Relaxed structures from a DFT study of the reaction Si-H + H2S → Si-SH + H2 of one molecule with one Si-H bond in hydrogenated amorphous silicon nitride (SiN:H) with 20% H (modelled as Si44N62H26)

They can include metastable forms, forms that only their symmetry keeps from distorting, and reference structures, such as a clean host or a free molecule. Many lattices were held, and may come from another functional. Learned potentials proposed many of the starting structures, and made any amorphous part.

A cell of the film after the gas was taken out (26 H, 62 N and 44 Si atoms), relaxed in r2SCAN+rVV10:
132
Lattice="11.0636 -0.2972 -0.3035 -0.2843 11.68 0.162 -0.305 0.1654 11.3436" pbc="T T T"
N 9.325 0.878 0.197
Si 2.906 8.039 0.412
N 4.585 8.672 0.42
N 6.289 4.693 0.626
N 1.009 0.346 0.743
N 6.446 0.064 0.843
N 1.376 5.186 0.76
Si 4.844 0.948 0.95
N 10.372 3.381 1.029
Si 0.943 3.571 1.025
Si 1.714 10.647 1.048
H 9.906 4.274 1.123
Si 6.745 3.049 1.162
H 5.543 5.09 1.203
Si 10.495 8.07 1.262
Si 9.568 1.986 1.506
H 9.142 8.608 1.46
N 3.314 11.464 1.507
H 7.059 9.056 1.704
H 8.968 10.523 1.862
N 2.338 7.401 2.015
N 0.542 9.627 2.032
N 5.48 2.228 2.089
N 10.621 6.586 2.128
Si 4.923 8.711 2.148
N 1.924 2.661 2.153
N 8.152 2.698 2.163
Si 1.133 6.13 2.192
Si 1.178 1.106 2.332
H 7.703 5.333 2.548
N 6.441 9.365 2.47
Si 6.78 11.06 2.506
N 8.443 11.072 2.542
N 10.677 1.173 2.615
H 4.953 7.301 2.622
H 3.745 4.232 3.241
N 3.694 9.445 3.223
Si 3.254 11.146 3.19
N 8.365 5.166 3.311
H 7.819 8.145 3.294
Si 9.808 0.045 3.523
Si 2.395 3.662 3.471
N 1.261 4.998 3.546
Si 9.489 6.443 3.478
N 1.576 11.502 3.523
Si 2.634 8.118 3.612
Si 5.815 1.686 3.733
Si 8.456 3.497 3.742
Si 0.587 10.085 3.675
N 6.733 0.198 3.817
N 8.67 7.899 3.81
N 4.262 0.701 3.881
N 10.276 10.288 4.184
H 3.265 7.099 4.473
N 1.23 8.706 4.481
N 7.195 2.743 4.625
N 10.013 3.407 4.621
N 10.537 6.176 4.805
N 2.353 2.698 4.907
Si 9.125 9.167 4.85
N 9.206 0.728 4.981
Si 0.208 4.954 4.968
Si 3.554 1.479 5.167
Si 7.666 -0.064 5.271
H 4.845 3.43 5.307
H 6.889 9.363 5.272
N 5.006 2.424 5.408
N 7.717 9.931 5.455
Si 0.293 7.86 5.703
Si 9.963 2.091 5.78
N 10.115 8.543 6.097
Si 6.598 2.303 6.201
N 1.244 4.787 6.35
Si 1.82 3.194 6.481
H -0.102 11.486 6.503
N 3.275 0.575 6.585
N 6.841 0.577 6.687
H 2.55 11.337 6.732
N 0.453 2.23 6.907
H 9.008 2.393 6.88
N 1.362 7.455 6.933
H 1.806 9.936 6.889
H 6.783 3.255 7.298
N 3.25 3.125 7.506
Si 10.142 9.512 7.522
N -0.258 11.371 7.504
Si 1.548 5.923 7.601
H 7.847 9.131 7.676
Si 1.683 8.842 7.864
Si 3.509 1.45 8.022
N 3.254 5.928 8.074
Si 0.534 1.087 8.217
N 8.592 9.474 8.275
H 4.711 9.684 8.277
Si 6.303 0.008 8.366
Si 3.676 4.374 8.624
N 5.144 1.332 8.683
N 3.155 8.663 8.682
H 9.496 1.009 8.782
N 0.295 9.122 8.833
N 5.411 10.046 8.928
N 2.108 1.276 9.058
N 0.661 5.706 9.089
H -0.222 6.212 9.123
N 10.45 1.052 9.153
N 5.255 4.196 9.292
Si 3.636 7.115 9.265
H 3.128 9.373 9.428
N 7.581 -0.023 9.567
N 5.277 7.097 9.827
Si 8.206 10.105 9.812
Si 5.316 2.564 9.943
H 7.432 5.601 9.924
N 2.65 4.156 9.968
H 0.124 2.896 10.254
Si 6.002 5.483 10.271
Si 2.36 2.485 10.353
Si 5.519 8.828 10.357
Si 1.683 5.49 10.499
Si 0.02 9.362 10.467
N 9.818 10.302 10.492
N 2.623 6.913 10.649
Si 10.391 0.307 10.738
H 10.552 6.783 10.782
N 7.167 9.081 10.787
N 6.707 2.453 10.921
N 3.957 2.074 10.97
N 0.818 2.815 11.003
N 10.351 7.759 10.961
Si 7.377 0.85 11.062
H 7.665 8.262 11.138
N 1.631 9.621 11.176

A cell of the film with the gas or its products, at a minimum along the reaction's path (28 H, 62 N, 1 S and 44 Si atoms), relaxed in r2SCAN+rVV10:
135
Lattice="10.9457 0.0126 0.1342 0.0137 10.8447 -0.291 0.1327 -0.2902 11.6509" pbc="T T T"
Si 2.092 7.4 -0.062
N 7.651 4.158 0.012
N 9.923 9.184 0.008
Si 4.763 0.778 0.108
N 3.628 6.481 0.179
N 4.491 3.989 0.294
N 9.471 6.424 0.346
N 6.547 6.556 0.445
H 1.946 2.738 0.523
N 0.968 3.074 0.473
Si 6.137 3.346 0.582
H 8.032 10.824 0.691
Si 7.977 5.65 0.839
Si 0.09 1.672 1.024
Si 10.194 7.851 1.099
N 5.08 8.73 1.226
N 1.186 0.31 1.27
N 1.003 7.527 1.274
Si 3.842 5.264 1.388
H 1.781 4.26 1.499
N 4.63 0.603 1.818
Si 5.881 7.337 1.839
H 3.182 2.683 2.022
N 2.387 4.844 2.112
H 9.438 7.975 2.34
Si 4.429 9.921 2.316
H 9.09 2.134 2.395
N 5.842 3.214 2.368
N 7.756 5.284 2.532
N 5.037 5.913 2.528
H 7.522 8.762 2.466
Si 1.485 10.56 2.548
N 10.084 2.009 2.597
Si 4.407 2.161 2.599
N 2.8 9.447 2.619
Si 1.617 8.113 2.794
H 8.584 4.971 3.038
N 6.947 8.087 2.982
N 0.408 9.311 3.079
Si 6.206 4.756 3.167
H 0.072 5.081 3.317
Si 1.547 5.104 3.548
N 1.231 1.056 3.845
N 1.935 6.812 3.917
N 5.196 10.124 3.875
Si 10.464 1.388 4.17
N 3.96 1.839 4.24
H 9.367 7.443 4.279
Si 6.223 8.826 4.356
N 9.309 0.078 4.458
Si 10.365 9.544 4.536
N 1.757 3.734 4.642
H 4.654 7.12 4.654
Si 2.301 2.045 4.804
N 6.226 4.682 4.929
H 1.94 7.13 4.887
Si 5.156 0.831 4.988
N 6.723 1.55 5.003
N 9.642 8.089 5.017
N 5.485 7.469 5.143
H 0.932 3.748 5.253
Si 7.921 0.308 5.516
H 8.865 4.331 5.537
N 7.316 9.525 5.454
Si 6.783 3.193 5.715
N 10.656 1.96 5.82
N 8.446 3.457 5.831
N 0.3 9.975 5.809
Si 6.301 6.189 5.953
H 3.121 9.633 5.961
Si 8.402 8.325 6.176
H 2.792 5.209 6.269
N 2.106 1.264 6.442
H 0.232 9.272 6.541
N 4.732 0.831 6.627
N 7.865 6.732 6.569
Si 0.481 0.72 6.684
Si 9.356 2.405 6.806
H 5.255 8.915 6.847
Si 3.248 0.08 6.955
H 9.923 5.252 7.013
N 8.432 0.911 7.059
H 2.128 3.572 7.144
S 3.24 4.323 7.167
N 6.141 3.192 7.365
N 5.552 5.934 7.48
N 8.938 9.049 7.616
Si 8.877 5.913 7.833
Si 5.275 1.833 7.946
N 5.247 8.763 7.851
H 9.891 3.058 7.993
H 0.957 5.386 8.109
Si 9 -0.151 8.344
N 10.604 0.512 8.386
Si 6.265 4.644 8.368
Si 4.819 7.215 8.418
H 8.604 8.543 8.44
H 7.768 2.434 8.529
N 3.099 6.954 8.495
N 3.359 -0.126 8.663
N 6.098 0.617 8.822
N 7.929 4.867 8.826
H 10.347 7.509 8.795
H 2.714 7.837 8.849
Si 5.039 10.156 8.804
N 4.115 2.434 9.138
Si 2.03 5.711 9.063
N 9.721 6.76 9.085
H 1.559 9.637 9.158
N 8.048 2.324 9.499
Si 2.954 1.268 9.606
N 1.367 1.941 9.575
N 8.365 10.55 9.731
Si 0.242 0.685 9.829
N 5.35 4.743 9.795
N 1.093 10.085 9.943
Si 7.177 0.989 10.09
Si 8.606 3.78 10.102
N 2.409 4.332 10.112
N 5.324 7.419 10.059
Si 4.046 3.754 10.247
N 10.366 4.175 10.248
N 1.115 6.569 10.349
Si 0.988 3.373 10.47
Si 10.436 5.943 10.465
N 5.291 9.963 10.512
Si 5.38 6.019 10.96
H 10.856 8.942 11.004
N 3.274 0.762 11.219
Si 4.695 8.541 11.207
N 2.954 8.684 11.263
Si 2.196 10.241 11.268
Si 9.172 10.333 11.275
N 10.229 0.901 11.429
N 6.255 1.519 11.47

A cell of the film with the gas or its products, at a minimum along the reaction's path (28 H, 62 N, 1 S and 44 Si atoms), relaxed in r2SCAN+rVV10:
135
Lattice="10.9457 0.0126 0.1342 0.0137 10.8447 -0.291 0.1327 -0.2902 11.6509" pbc="T T T"
Si 2.129 7.349 -0.055
N 7.686 4.099 0.013
N 9.945 9.127 -0.003
Si 4.792 0.724 0.108
N 3.666 6.434 0.179
N 4.547 3.936 0.307
N 9.503 6.369 0.349
N 0.983 3.014 0.504
N 6.587 6.498 0.451
H 1.962 2.682 0.557
Si 6.183 3.284 0.594
H 8.046 10.756 0.684
Si 8.012 5.588 0.844
Si 0.105 1.609 1.036
Si 10.217 7.802 1.094
N 5.114 8.676 1.226
N 1.209 0.252 1.274
N 1.029 7.482 1.267
Si 3.882 5.21 1.387
H 1.808 4.209 1.513
N 4.667 0.549 1.817
Si 5.917 7.282 1.841
H 3.231 2.636 2.031
N 2.428 4.792 2.11
H 9.472 7.93 2.342
Si 4.463 9.868 2.313
H 9.101 2.04 2.409
N 5.891 3.152 2.377
N 7.795 5.225 2.535
N 5.073 5.859 2.526
H 7.564 8.7 2.475
N 10.101 1.955 2.603
Si 4.452 2.103 2.606
N 2.832 9.406 2.612
Si 1.519 10.525 2.56
Si 1.653 8.073 2.789
H 8.618 4.888 3.035
N 6.982 8.027 2.986
N 0.445 9.269 3.091
Si 6.241 4.702 3.166
H 0.162 5.017 3.389
Si 1.644 5.055 3.579
N 1.272 1.034 3.847
N 2.015 6.777 3.899
N 5.227 10.062 3.87
Si 10.499 1.354 4.178
N 4.006 1.774 4.243
H 9.428 7.392 4.301
Si 6.253 8.769 4.355
N 9.339 0.041 4.456
Si 10.394 9.513 4.543
H 4.673 7.074 4.637
N 1.907 3.71 4.689
Si 2.359 2.01 4.824
N 6.242 4.634 4.922
H 2.165 7.101 4.854
Si 5.187 0.761 4.991
N 6.746 1.492 5.002
N 9.681 8.052 5.035
N 5.497 7.421 5.139
H 1.084 3.728 5.305
N 7.345 9.478 5.449
Si 7.951 0.263 5.513
H 8.857 4.292 5.544
Si 6.786 3.139 5.704
N 10.685 1.948 5.817
N 8.447 3.408 5.823
N 0.308 9.986 5.806
Si 6.3 6.136 5.951
H 3.11 9.58 5.965
Si 8.423 8.282 6.18
N 2.145 1.238 6.454
H 0.31 9.281 6.534
N 4.757 0.748 6.626
N 7.857 6.702 6.575
Si 0.511 0.721 6.689
H 1.506 5.613 6.654
H 0.654 7.485 6.709
Si 9.373 2.373 6.797
H 5.251 8.848 6.845
Si 3.26 0.028 6.955
H 9.885 5.211 6.973
N 8.461 0.869 7.055
H 1.292 7.622 7.079
N 6.104 3.143 7.335
S 1.549 4.56 7.479
N 5.544 5.863 7.469
N 8.964 9.002 7.622
Si 8.87 5.861 7.824
Si 5.278 1.774 7.939
N 5.261 8.704 7.851
H 9.882 3.017 7.997
Si 9.035 -0.194 8.337
N 10.632 0.481 8.393
Si 6.258 4.578 8.352
Si 4.876 7.151 8.43
H 8.582 8.52 8.438
H 7.811 2.353 8.514
N 3.168 6.878 8.594
N 3.375 -0.179 8.665
N 6.113 0.565 8.817
N 7.928 4.806 8.815
H 10.336 7.462 8.807
Si 5.057 10.102 8.799
H 2.809 7.744 9.011
N 4.133 2.384 9.133
N 9.749 6.676 9.076
Si 2.141 5.63 9.175
H 1.588 9.592 9.159
N 8.051 2.272 9.496
Si 2.977 1.22 9.607
N 1.39 1.887 9.602
N 8.389 10.501 9.724
Si 0.264 0.633 9.839
N 5.366 4.689 9.794
N 1.117 10.029 9.948
Si 7.193 0.931 10.084
Si 8.619 3.724 10.093
N 5.395 7.367 10.066
N 2.464 4.255 10.209
Si 4.097 3.67 10.271
N 10.387 4.109 10.262
N 1.136 6.489 10.332
Si 1.011 3.305 10.507
Si 10.446 5.87 10.461
N 5.317 9.91 10.508
Si 5.424 5.961 10.962
H 10.886 8.903 11.005
N 3.302 0.709 11.221
Si 4.739 8.484 11.206
N 2.988 8.627 11.252
Si 2.224 10.19 11.271
Si 9.189 10.277 11.27
N 10.248 0.843 11.437
N 6.285 1.461 11.472

A cell of the film after the reaction, with the volatile product taken out (26 H, 62 N, 1 S and 44 Si atoms), relaxed in r2SCAN+rVV10:
133
Lattice="10.9457 0.0126 0.1342 0.0137 10.8447 -0.291 0.1327 -0.2902 11.6509" pbc="T T T"
N 7.68 4.097 0.008
Si 2.127 7.353 -0.047
N 9.948 9.128 0.006
Si 4.793 0.723 0.103
N 3.656 6.426 0.176
N 4.531 3.93 0.295
N 9.499 6.37 0.349
N 6.581 6.49 0.447
H 1.97 2.692 0.538
N 0.99 3.021 0.484
Si 6.173 3.285 0.586
H 8.051 10.762 0.69
Si 8.009 5.585 0.842
Si 0.117 1.615 1.035
Si 10.219 7.799 1.1
N 5.117 8.669 1.223
N 1.219 0.255 1.278
N 1.03 7.477 1.276
Si 3.874 5.202 1.384
H 1.798 4.207 1.517
N 4.667 0.543 1.811
Si 5.915 7.274 1.838
H 3.225 2.625 2.032
N 2.424 4.782 2.116
H 9.475 7.927 2.348
Si 4.467 9.863 2.309
H 9.123 2.067 2.417
N 5.883 3.151 2.368
N 7.791 5.219 2.531
N 5.068 5.852 2.522
H 7.566 8.687 2.47
N 10.12 1.955 2.61
Si 4.45 2.096 2.603
N 2.838 9.398 2.611
Si 1.527 10.517 2.561
Si 1.661 8.065 2.797
H 8.615 4.898 3.04
N 6.984 8.016 2.982
N 0.455 9.261 3.099
Si 6.238 4.697 3.163
H 0.174 5.009 3.419
Si 1.657 5.045 3.595
N 1.283 1.022 3.854
N 2.029 6.77 3.906
N 5.235 10.056 3.863
Si 10.513 1.343 4.185
N 4.014 1.761 4.24
H 9.424 7.385 4.303
Si 6.256 8.761 4.35
N 9.357 0.025 4.468
H 4.665 7.076 4.632
Si 10.409 9.493 4.557
N 1.944 3.704 4.704
Si 2.37 1.999 4.829
N 6.248 4.627 4.919
H 2.209 7.093 4.857
Si 5.198 0.753 4.986
N 6.756 1.484 4.997
N 9.682 8.037 5.042
N 5.492 7.417 5.132
H 1.177 3.759 5.384
N 7.347 9.471 5.444
Si 7.959 0.254 5.512
H 8.866 4.285 5.562
Si 6.798 3.132 5.698
N 10.699 1.921 5.828
N 8.462 3.389 5.807
N 0.338 9.939 5.829
Si 6.29 6.131 5.947
H 3.134 9.566 5.96
Si 8.42 8.276 6.179
N 2.155 1.222 6.457
N 4.769 0.741 6.622
N 7.839 6.705 6.58
H 0.282 9.237 6.562
Si 0.524 0.69 6.697
H 1.284 5.875 6.723
Si 9.383 2.358 6.795
H 5.282 8.851 6.845
Si 3.275 0.014 6.952
H 9.844 5.206 6.961
N 8.464 0.859 7.056
N 6.11 3.14 7.329
S 1.401 4.745 7.444
N 5.527 5.857 7.463
N 8.958 8.997 7.624
Si 8.854 5.865 7.824
Si 5.284 1.77 7.933
N 5.282 8.703 7.85
H 9.882 3.013 7.994
Si 9.048 10.646 8.051
Si 6.251 4.577 8.346
N 10.633 0.467 8.396
Si 4.874 7.155 8.426
H 8.565 8.519 8.438
H 7.813 2.352 8.511
N 3.163 6.908 8.586
N 3.384 -0.189 8.662
N 6.119 0.564 8.817
N 7.918 4.808 8.816
H 10.316 7.476 8.806
Si 5.066 10.099 8.798
H 2.809 7.781 8.993
N 4.132 2.381 9.121
N 9.743 6.678 9.072
Si 2.125 5.674 9.167
H 1.587 9.585 9.162
N 8.057 2.271 9.492
Si 2.979 1.214 9.597
N 1.392 1.883 9.589
N 8.392 10.5 9.73
Si 0.267 0.629 9.84
N 5.362 4.688 9.789
N 1.121 10.027 9.951
Si 7.197 0.932 10.084
Si 8.615 3.726 10.089
N 2.455 4.265 10.149
N 5.391 7.363 10.065
Si 4.087 3.674 10.251
N 10.382 4.114 10.256
N 1.128 6.506 10.342
Si 1.009 3.309 10.482
Si 10.441 5.876 10.46
N 5.321 9.907 10.507
Si 5.418 5.956 10.959
H 10.889 8.902 11.013
N 3.305 0.709 11.213
Si 4.741 8.482 11.205
N 2.991 8.628 11.258
Si 2.229 10.191 11.272
Si 9.194 10.279 11.276
N 10.255 0.843 11.441
N 6.284 1.461 11.467

A cell of the film after the reaction, with the volatile product taken out (26 H, 62 N, 1 S and 44 Si atoms), relaxed in r2SCAN+rVV10:
133
Lattice="10.9457 0.0126 0.1342 0.0137 10.8447 -0.291 0.1327 -0.2902 11.6509" pbc="T T T"
N 7.668 4.08 0.016
Si 2.115 7.344 -0.045
N 9.932 9.115 0.009
Si 4.782 0.708 0.115
N 3.642 6.411 0.173
N 4.506 3.912 0.3
N 9.486 6.353 0.357
N 0.959 3.027 0.485
N 6.562 6.466 0.461
H 1.948 2.75 0.594
Si 6.153 3.269 0.595
H 8.042 10.753 0.7
Si 7.994 5.566 0.852
Si 0.105 1.61 1.041
Si 10.207 7.789 1.101
N 5.104 8.649 1.237
N 1.213 0.253 1.288
N 1.016 7.486 1.275
Si 3.843 5.188 1.386
H 1.706 4.323 1.482
N 4.648 0.526 1.821
Si 5.895 7.248 1.851
H 3.215 2.639 2.083
N 2.363 4.834 2.097
Si 4.457 9.844 2.322
H 9.1 2.022 2.419
N 5.868 3.13 2.378
H 9.472 7.92 2.355
N 7.773 5.196 2.54
N 5.04 5.827 2.531
H 7.565 8.642 2.474
N 10.1 1.939 2.615
Si 4.438 2.073 2.631
N 2.825 9.388 2.63
Si 1.527 10.528 2.576
Si 1.633 8.055 2.81
N 6.978 7.978 2.99
H 8.592 4.868 3.051
N 0.45 9.276 3.113
Si 6.217 4.676 3.17
H 0.202 4.759 3.476
Si 1.663 5.005 3.635
N 1.283 1.072 3.844
N 1.922 6.747 3.945
N 5.238 10.019 3.87
Si 10.502 1.349 4.196
N 4.017 1.69 4.258
H 9.43 7.372 4.308
Si 6.259 8.732 4.356
N 9.352 0.025 4.48
Si 10.398 9.492 4.567
N 2.239 3.749 4.741
H 4.611 7.103 4.721
Si 2.377 1.994 4.852
N 6.23 4.603 4.928
H 1.872 7.063 4.916
Si 5.201 0.706 5.002
N 6.75 1.458 5.008
N 9.681 8.03 5.045
N 5.492 7.401 5.151
N 7.348 9.45 5.448
Si 7.954 0.236 5.522
H 2.825 4.135 5.489
H 8.86 4.259 5.561
Si 6.785 3.107 5.704
N 10.699 1.914 5.842
N 8.449 3.368 5.815
N 0.331 9.933 5.835
Si 6.287 6.11 5.954
H 3.119 9.542 5.972
Si 8.42 8.257 6.187
N 2.155 1.204 6.474
N 4.769 0.705 6.639
N 7.841 6.681 6.58
H 0.303 9.221 6.56
Si 0.519 0.68 6.709
Si 9.373 2.339 6.799
H 5.305 8.838 6.859
Si 3.271 -0.013 6.966
H 9.83 5.156 6.991
N 8.456 0.842 7.068
N 6.093 3.12 7.335
S 1.447 5.097 7.253
H 0.89 3.894 7.485
N 5.52 5.841 7.47
N 8.952 8.98 7.631
Si 8.844 5.841 7.833
Si 5.277 1.746 7.944
N 5.285 8.689 7.863
H 9.869 2.997 8
Si 9.04 10.627 8.061
N 10.625 0.454 8.406
Si 6.238 4.558 8.354
Si 4.875 7.143 8.438
H 7.808 2.329 8.518
H 8.588 8.489 8.45
N 3.168 6.901 8.61
N 3.376 -0.211 8.677
N 6.112 0.548 8.832
N 7.9 4.792 8.827
H 10.328 7.433 8.788
Si 5.062 10.082 8.813
H 2.813 7.777 9.006
N 4.12 2.363 9.124
N 9.721 6.67 9.08
Si 2.105 5.667 9.157
H 1.577 9.568 9.177
N 8.047 2.255 9.501
Si 2.97 1.195 9.606
N 1.382 1.867 9.593
N 8.384 10.486 9.739
N 5.348 4.67 9.796
Si 0.257 0.613 9.85
N 1.112 10.014 9.965
Si 7.189 0.917 10.098
Si 8.599 3.713 10.095
N 2.436 4.253 10.123
N 5.395 7.349 10.077
N 10.375 4.106 10.236
Si 4.069 3.66 10.25
N 1.114 6.492 10.346
Si 0.997 3.297 10.478
Si 10.426 5.867 10.465
N 5.315 9.892 10.521
Si 5.404 5.939 10.966
H 10.874 8.889 11.017
N 3.297 0.696 11.222
Si 4.735 8.466 11.216
N 2.985 8.617 11.267
Si 2.221 10.18 11.285
Si 9.183 10.267 11.285
N 10.245 0.832 11.448
N 6.272 1.447 11.478

A cell of the film with the gas or its products, at a minimum along the reaction's path (28 H, 62 N, 1 S and 44 Si atoms), relaxed in r2SCAN+rVV10:
135
Lattice="11.3956 -0.1484 0.1518 -0.1483 11.091 -0.0746 0.1514 -0.0749 10.7624" pbc="T T T"
N 1.502 4.728 0.11
N 7.635 5.632 0.188
Si 8.627 2.411 0.339
N 1.566 10.486 0.348
N 5.599 3.945 0.438
N 9.832 1.202 0.54
Si 3.799 7.22 0.512
N 6.001 10.227 0.45
H 2.562 10.505 0.563
Si 11.02 2.4 0.725
N 9.761 3.651 0.873
Si 6.63 6.872 0.938
N 7.239 1.697 1.042
H 3.592 5.91 1.132
N 0.684 7.399 1.069
Si 7.521 9.713 1.105
Si 0.697 9.249 1.242
N 10.524 9.852 1.325
Si 8.794 4.982 1.424
N 3.265 3.064 1.457
H 3.481 8.294 1.481
Si 1.685 3.857 1.583
N 7.583 8.105 1.675
N 0.691 2.423 1.873
Si 5.972 4.404 2.135
N 9.602 6.261 2.236
N 5.773 6.108 2.253
H 5.072 0.187 2.409
N 8.048 10.751 2.425
N 0.608 4.833 2.548
Si 11.338 6.265 2.476
N 7.692 4.229 2.557
Si 7.197 1.141 2.7
N 5.386 1.085 2.787
Si 4.069 2.256 2.842
Si 9.744 10.34 2.804
N 1.25 9.24 2.854
Si 8.648 7.57 2.979
H 1.708 10.101 3.133
Si 0.931 1.566 3.292
N 5 3.656 3.415
N 2.687 1.417 3.513
H 5.091 8.152 3.551
N 9.746 8.782 3.562
N 11.192 0.137 3.713
Si 5.787 6.905 3.807
N 0.152 7.023 3.894
Si -0.004 8.686 3.911
N 7.875 2.008 4.082
Si 0.129 4.166 4.092
Si 8.177 3.778 4.165
N 7.476 7.163 4.194
H 2.94 0.844 4.323
S 4.396 10.089 4.397
N 0.413 2.558 4.588
N 9.818 4.341 4.77
Si 5.272 4.326 4.999
N 1.431 4.899 4.988
H 4.949 0.082 5.147
N 4.853 6.053 5.067
H 7.806 6.775 5.076
N 6.981 4.378 5.286
Si 1.001 6.494 5.255
Si 10.841 10.877 5.332
N 9.291 0.012 5.429
N 0.194 9.438 5.442
H 4.415 9.31 5.499
Si 8.022 1.192 5.625
N 2.318 7.522 5.576
H 6.867 10.193 5.594
H 1.812 4.436 5.811
H 8.781 10.381 5.979
N 6.933 -0.031 6.203
Si 0.553 2.398 6.283
H 4.968 2.432 6.333
N 4.61 3.392 6.315
Si 3.75 6.738 6.252
Si 1.682 9.006 6.295
H 2.542 10.181 6.309
Si 10.144 4.884 6.453
N 0.183 0.74 6.656
N 11.195 6.296 6.674
H 1.95 2.591 6.759
N 7.803 2.435 6.887
H 4.262 -0.033 6.992
Si 7.336 4.12 6.963
N 10.981 3.504 7.133
H 9.65 9.084 7.099
N 8.689 5.136 7.297
N 3.466 5.45 7.392
N 4.149 8.031 7.351
H 5.132 8.192 7.596
N 4.842 0.362 7.731
N 9.253 9.805 7.705
Si 6.27 10.848 7.742
H 8.55 5.987 7.837
Si 4.473 4.147 7.893
N 1.47 8.428 7.932
H 2.366 1.12 7.976
H 11.42 3.832 7.998
Si 0.089 7.337 7.987
Si 10.535 0.019 8.113
H 10.217 2.24 8.185
H 3.08 5.881 8.237
H 1.471 4.185 8.32
N 6.191 4.422 8.335
H 10.319 7.984 8.425
N 9.699 1.406 8.5
Si 8.12 1.93 8.497
N 6.526 9.273 8.514
N 2.475 0.458 8.739
Si 3.043 8.335 8.696
H 8.38 7.603 8.926
Si 8.227 9.074 8.885
N 7.083 0.735 9.07
Si 4.041 0.179 9.218
N 3.657 3.436 9.292
N 0.248 6.242 9.266
Si 1.929 3.563 9.545
N 11.164 10.572 9.457
N 3.966 9.568 9.576
N 8.107 3.123 9.704
H 10.79 5.592 9.669
Si 1.308 0.428 9.928
N 2.836 7.119 9.922
N 0.968 2.187 10.048
Si 6.93 4.332 9.979
Si 5.56 9.064 9.984
N 8.613 9.782 10.397
N 4.773 1.196 10.458
Si 1.388 6.354 10.508
N 5.571 7.462 10.645
Si 6.419 0.712 10.694
Si 10.056 10.577 10.746
Si 4.395 2.883 10.776

A cell of the film with the gas or its products, at a minimum along the reaction's path (28 H, 62 N, 1 S and 44 Si atoms), relaxed in r2SCAN+rVV10:
135
Lattice="11.3956 -0.1484 0.1518 -0.1483 11.091 -0.0746 0.1514 -0.0749 10.7624" pbc="T T T"
N 1.512 4.736 0.119
N 7.642 5.641 0.195
Si 8.634 2.419 0.342
N 5.603 3.959 0.445
N 1.58 10.482 0.35
N 9.839 1.21 0.546
Si 3.812 7.227 0.519
N 6.01 10.234 0.458
H 2.585 10.467 0.518
Si 11.027 2.405 0.733
N 9.769 3.658 0.877
Si 6.638 6.882 0.946
N 7.248 1.708 1.047
H 3.599 5.916 1.137
N 0.703 7.409 1.083
Si 7.53 9.719 1.112
Si 0.708 9.252 1.247
N 10.54 9.867 1.334
Si 8.802 4.99 1.429
N 3.27 3.063 1.46
H 3.497 8.3 1.492
Si 1.694 3.862 1.591
N 7.594 8.113 1.685
N 0.698 2.429 1.883
Si 5.975 4.42 2.142
N 9.615 6.269 2.239
N 5.777 6.126 2.262
Si -0.047 6.421 2.333
H 5.07 0.186 2.425
N 8.056 10.761 2.43
N 7.697 4.242 2.563
N 0.617 4.841 2.557
Si 7.199 1.149 2.702
N 5.389 1.095 2.772
Si 4.077 2.262 2.846
Si 9.751 10.351 2.809
N 1.266 9.266 2.869
Si 8.66 7.576 2.985
H 1.574 10.204 3.104
Si 0.939 1.581 3.306
N 5.003 3.668 3.417
N 2.694 1.428 3.533
H 5.16 8.211 3.583
N 9.752 8.793 3.566
N 11.199 0.148 3.723
Si 5.806 6.931 3.817
N 0.167 7.038 3.899
Si -0.002 8.699 3.92
H 3.525 9.644 3.947
N 7.872 2.015 4.087
Si 0.134 4.177 4.101
Si 8.179 3.785 4.17
N 7.5 7.156 4.204
H 2.955 0.941 4.399
N 0.417 2.57 4.6
S 4.502 10.274 4.639
N 9.822 4.351 4.776
Si 5.274 4.343 5.001
N 1.434 4.911 4.998
N 4.86 6.074 5.068
H 7.834 6.741 5.071
N 6.984 4.386 5.291
Si 1.004 6.505 5.267
Si 10.844 10.891 5.343
N 9.296 0.03 5.443
N 0.189 9.447 5.452
Si 8.01 1.193 5.628
N 2.319 7.535 5.587
H 4.442 9.342 5.619
H 6.961 10.156 5.638
H 1.816 4.447 5.821
H 8.806 10.409 6.017
N 6.939 -0.057 6.204
Si 0.559 2.41 6.294
H 4.957 2.442 6.317
N 4.61 3.407 6.315
Si 3.756 6.75 6.257
Si 1.675 9.015 6.312
H 2.533 10.187 6.317
Si 10.146 4.893 6.46
N 0.193 0.752 6.665
N 11.195 6.307 6.684
H 1.957 2.604 6.767
H 4.326 0.114 6.922
N 7.793 2.433 6.893
Si 7.334 4.122 6.968
N 10.987 3.516 7.141
H 9.668 9.094 7.114
N 8.689 5.137 7.303
N 3.47 5.459 7.396
N 4.155 8.038 7.361
H 5.137 8.198 7.608
N 4.87 0.406 7.735
N 9.263 9.816 7.713
Si 6.281 10.858 7.749
H 8.549 5.984 7.849
Si 4.476 4.155 7.896
N 1.471 8.434 7.947
H 2.361 1.12 7.974
H 11.423 3.845 8.007
Si 0.092 7.343 8.002
Si 10.542 0.033 8.122
H 10.221 2.257 8.182
H 3.086 5.892 8.241
H 1.474 4.191 8.331
N 6.193 4.43 8.341
H 10.321 7.989 8.442
N 9.708 1.423 8.505
Si 8.125 1.936 8.504
N 6.533 9.28 8.52
N 2.483 0.465 8.741
Si 3.05 8.349 8.704
H 8.386 7.611 8.927
Si 8.234 9.083 8.891
N 7.108 0.729 9.085
Si 4.055 0.198 9.205
N 3.663 3.444 9.296
N 0.256 6.249 9.28
N 11.172 10.582 9.463
Si 1.937 3.569 9.554
N 3.978 9.586 9.574
N 8.111 3.132 9.708
H 10.806 5.588 9.682
Si 1.32 0.431 9.934
N 2.847 7.133 9.933
Si 6.933 4.342 9.984
Si 5.568 9.075 9.989
N 0.979 2.192 10.059
N 8.626 9.781 10.407
N 4.785 1.207 10.456
Si 1.402 6.363 10.517
Si 6.428 0.72 10.701
N 5.58 7.473 10.651
Si 4.404 2.89 10.78
Si 10.065 10.585 10.753
